Relaxed structures from a DFT study of these cases:
- the reaction Al* + CH3CN(g) → Al(CH3CN)* at a top Al atom (originally bonded to 3 O and 3 F) on fluorinated α-Al2O3(0001), with 15.3 F per nm²
- the reaction Al(CH3CN)* + 3 F* → Al vacancy + AlF3(CH3CN)(g) at a top Al atom (originally bonded to 3 O and 3 F) on fluorinated α-Al2O3(0001), with 15.3 F per nm²
- the reaction Al* + 3 F* → Al vacancy + AlF3(g) at a top Al atom (originally bonded to 3 O and 3 F) on fluorinated α-Al2O3(0001), with 15.3 F per nm²
- the reaction Al* + 3 F* + CH3CN(g) → Al vacancy + AlF3(CH3CN)(g) at a top Al atom (originally bonded to 3 O and 3 F) on fluorinated α-Al2O3(0001), with 15.3 F per nm²
- a top Al atom (originally bonded to 3 O and 3 F) carrying 1 CH3CN on fluorinated α-Al2O3(0001), with 15.3 F per nm²

They can include metastable forms and reference structures, such as a clean host or a free molecule. Learned potentials proposed many of the starting structures, and made any amorphous part.

A slab (42 Al, 2 C, 42 F, 3 H, 1 N and 42 O atoms), relaxed in r2SCAN+rVV10 with the first 28 atoms held:
132
Lattice="12.5758 0 0 -6.2879 10.891 0 0 0 25" pbc="T T F"
F 10.91 0.639 6
F 1.387 1.123 6.001
F 3.873 1.349 6.001
F 6.419 2.195 6.001
F 9.472 2.679 6
F -0.618 2.905 6
F 1.928 3.751 6
F 4.981 4.235 6
F 7.466 4.461 6
F -2.563 5.307 6
F 0.489 5.791 6
F 2.975 6.017 6
F 5.521 6.863 6
F -4.002 7.347 6
F -1.516 7.573 6
F 1.03 8.419 6.001
F 4.082 8.903 6
F 6.568 9.129 6
F -3.462 9.975 6
F -0.409 10.459 6
F 2.077 10.684 6
Al 5.391 1.038 6.824
Al 0.899 2.593 6.824
Al 8.984 4.149 6.824
Al 4.492 5.705 6.824
Al 0.001 7.261 6.824
Al -4.491 8.817 6.824
Al 3.594 10.373 6.824
Al 6.285 3.632 7.146
Al 1.802 5.185 7.146
Al -2.696 6.745 7.146
Al 0.898 9.854 7.147
Al 2.674 0.511 7.165
Al 10.799 2.055 7.159
Al 5.397 8.323 7.165
O 9.575 0.936 8.044
O 2.308 2.132 8.043
O 6.986 7.826 8.037
O 4.28 0.078 8.074
O 6.768 0.553 8.066
O -0.199 1.635 8.083
O 5.12 2.482 8.071
O 7.862 3.197 8.065
O 10.368 3.666 8.071
O 0.633 4.048 8.059
O 3.386 4.75 8.068
O 5.879 5.22 8.072
O 8.712 5.587 8.074
O -1.112 6.295 8.073
O 1.387 6.778 8.071
O 4.218 7.148 8.074
O -3.092 8.321 8.067
O -0.279 8.698 8.072
O 2.467 9.412 8.064
O 4.97 9.901 8.085
O -4.763 10.249 8.087
Al -0.886 4.657 8.848
Al 8.066 1.558 8.857
Al 3.6 3.115 8.871
Al 7.183 6.228 8.872
Al 2.698 7.788 8.869
Al -1.804 9.335 8.875
Al -6.274 10.885 9.132
Al 5.38 1.034 9.429
Al 0.927 2.563 9.398
Al 8.965 4.171 9.406
Al 4.499 5.706 9.422
Al 0.002 7.258 9.426
Al -4.502 8.814 9.408
Al 3.602 10.388 9.401
O 8.352 0.117 10.24
O 11.13 0.511 10.204
O 1.159 1.011 10.228
O 9.16 2.541 10.221
O -0.606 3.214 10.218
O 2.213 3.603 10.239
O 2.982 6.338 10.247
O 8.312 7.172 10.249
O 3.792 8.757 10.24
O 6.579 9.368 10.187
O -3.182 9.797 10.25
O -0.68 10.292 10.248
O 3.869 1.668 10.251
O 6.689 2.036 10.255
O 4.708 4.076 10.253
O 7.459 4.785 10.252
O -2.289 5.118 10.276
O 0.218 5.621 10.256
O 5.802 6.709 10.251
O -1.51 7.872 10.267
O 1.308 8.253 10.254
Al 10.74 2.036 10.938
Al 2.614 0.505 11.109
Al 1.822 5.184 11.141
Al 5.409 8.375 11.061
Al 6.288 3.636 11.164
Al -2.692 6.731 11.171
Al 0.903 9.85 11.157
Al -0.879 4.632 11.438
Al 8.092 1.547 11.464
Al 3.589 3.083 11.465
Al 7.177 6.252 11.467
Al 2.716 7.78 11.467
Al -1.8 9.346 11.47
F 7.094 0.397 12.337
F 9.669 1.251 12.263
F 2.541 1.935 12.33
F 5.106 2.808 12.327
F 7.616 3.014 12.321
F -1.719 3.313 12.324
F 0.631 4.34 12.321
F 3.102 4.548 12.328
F 6.173 5.085 12.327
F 8.681 5.929 12.338
F 1.699 6.611 12.323
F 4.249 7.501 12.286
F 6.715 7.765 12.322
F -2.793 8.166 12.34
F -0.285 9.04 12.325
F 2.213 9.235 12.324
F -2.302 10.815 12.294
F -1.405 6.041 12.359
F 5.226 9.743 12.427
F -4.681 10.433 12.429
Al 6.56 10.109 13.404
N -0.14 1 13.968
C -0.263 2.047 14.422
H 0.351 4.006 14.605
H -1.398 3.733 14.775
F 6.794 9.317 14.812
C -0.409 3.34 15.016
H -0.292 3.252 16.097

A slab (42 Al, 2 C, 42 F, 3 H, 1 N and 42 O atoms), relaxed in r2SCAN+rVV10 with the first 28 atoms held:
132
Lattice="12.5758 0 0 -6.2879 10.891 0 0 0 25" pbc="T T F"
F 10.91 0.639 6
F 1.387 1.123 6.001
F 3.873 1.349 6.001
F 6.419 2.195 6.001
F 9.472 2.679 6
F -0.618 2.905 6
F 1.928 3.751 6
F 4.981 4.235 6
F 7.466 4.461 6
F -2.563 5.307 6
F 0.489 5.791 6
F 2.975 6.017 6
F 5.521 6.863 6
F -4.002 7.347 6
F -1.516 7.573 6
F 1.03 8.419 6.001
F 4.082 8.903 6
F 6.568 9.129 6
F -3.462 9.975 6
F -0.409 10.459 6
F 2.077 10.684 6
Al 5.391 1.038 6.824
Al 0.899 2.593 6.824
Al 8.984 4.149 6.824
Al 4.492 5.705 6.824
Al 0.001 7.261 6.824
Al -4.491 8.817 6.824
Al 3.594 10.373 6.824
Al 6.285 3.632 7.146
Al 1.802 5.185 7.146
Al -2.696 6.745 7.146
Al 0.898 9.854 7.147
Al 2.674 0.511 7.165
Al 10.799 2.055 7.159
Al 5.397 8.323 7.165
O 9.575 0.936 8.044
O 2.308 2.132 8.043
O 6.986 7.826 8.036
O 4.28 0.077 8.074
O 6.768 0.553 8.067
O -0.199 1.635 8.083
O 5.12 2.482 8.071
O 7.863 3.197 8.065
O 10.368 3.666 8.071
O 0.633 4.048 8.06
O 3.386 4.75 8.069
O 5.879 5.22 8.071
O 8.711 5.588 8.074
O -1.112 6.295 8.073
O 1.387 6.778 8.071
O 4.218 7.148 8.074
O -3.092 8.322 8.067
O -0.279 8.698 8.072
O 2.467 9.412 8.064
O 4.97 9.901 8.085
O -4.762 10.25 8.087
Al -0.886 4.657 8.849
Al 8.067 1.557 8.858
Al 3.6 3.114 8.871
Al 7.183 6.228 8.871
Al 2.698 7.788 8.869
Al -1.803 9.334 8.875
Al -6.274 10.886 9.132
Al 5.38 1.034 9.429
Al 0.926 2.563 9.398
Al 8.965 4.17 9.405
Al 4.499 5.706 9.422
Al 0.002 7.258 9.426
Al -4.501 8.814 9.407
Al 3.602 10.389 9.401
O 8.352 0.117 10.24
O 11.13 0.51 10.204
O 1.159 1.011 10.228
O 3.869 1.667 10.25
O 9.16 2.541 10.221
O -0.607 3.213 10.218
O 2.213 3.603 10.24
O 2.982 6.337 10.247
O 8.312 7.172 10.249
O 3.792 8.757 10.24
O 6.579 9.368 10.187
O -3.181 9.797 10.249
O -0.68 10.291 10.248
O 6.688 2.036 10.255
O 4.708 4.076 10.253
O 7.459 4.784 10.252
O -2.289 5.117 10.276
O 0.218 5.621 10.255
O 5.802 6.709 10.251
O -1.51 7.872 10.266
O 1.307 8.253 10.254
Al 10.74 2.035 10.939
Al 2.614 0.505 11.108
Al 1.822 5.185 11.141
Al 5.408 8.375 11.059
Al 6.288 3.636 11.164
Al -2.691 6.73 11.17
Al 0.903 9.85 11.157
Al -0.879 4.631 11.438
Al 8.091 1.547 11.464
Al 3.589 3.083 11.465
Al 7.177 6.252 11.467
Al 2.716 7.78 11.467
Al -1.8 9.346 11.47
F 7.093 0.397 12.337
F 9.669 1.251 12.264
F 2.541 1.935 12.33
F 5.106 2.808 12.327
F 7.615 3.013 12.321
F -1.719 3.312 12.325
F 0.631 4.34 12.321
F 3.102 4.548 12.328
F 6.173 5.085 12.327
F 8.681 5.93 12.337
F 1.699 6.611 12.323
F 4.249 7.501 12.285
F 6.716 7.767 12.321
F -2.793 8.166 12.339
F -0.285 9.039 12.325
F 2.213 9.235 12.324
F -2.301 10.816 12.294
F -1.405 6.041 12.358
F 5.225 9.744 12.426
F -4.679 10.429 12.427
Al 6.562 10.101 13.402
N -0.124 0.995 13.967
C -0.222 2.045 14.419
H 0.466 3.976 14.635
H -1.298 3.778 14.735
F 6.793 9.306 14.808
C -0.338 3.342 15.014
H -0.268 3.245 16.098

A molecule (1 Al, 2 C, 3 F, 3 H and 1 N atoms), relaxed in r2SCAN+rVV10:
10
pbc="F F F"
Al -1.11 1.688 -1.181
F 0.153 2.412 -1.961
F -2.14 0.803 -2.12
F -1.797 2.545 0.052
N -0.18 0.268 -0.189
C 0.364 -0.557 0.389
C 1.047 -1.592 1.114
H 0.317 -2.265 1.565
H 1.66 -1.146 1.897
H 1.685 -2.156 0.433
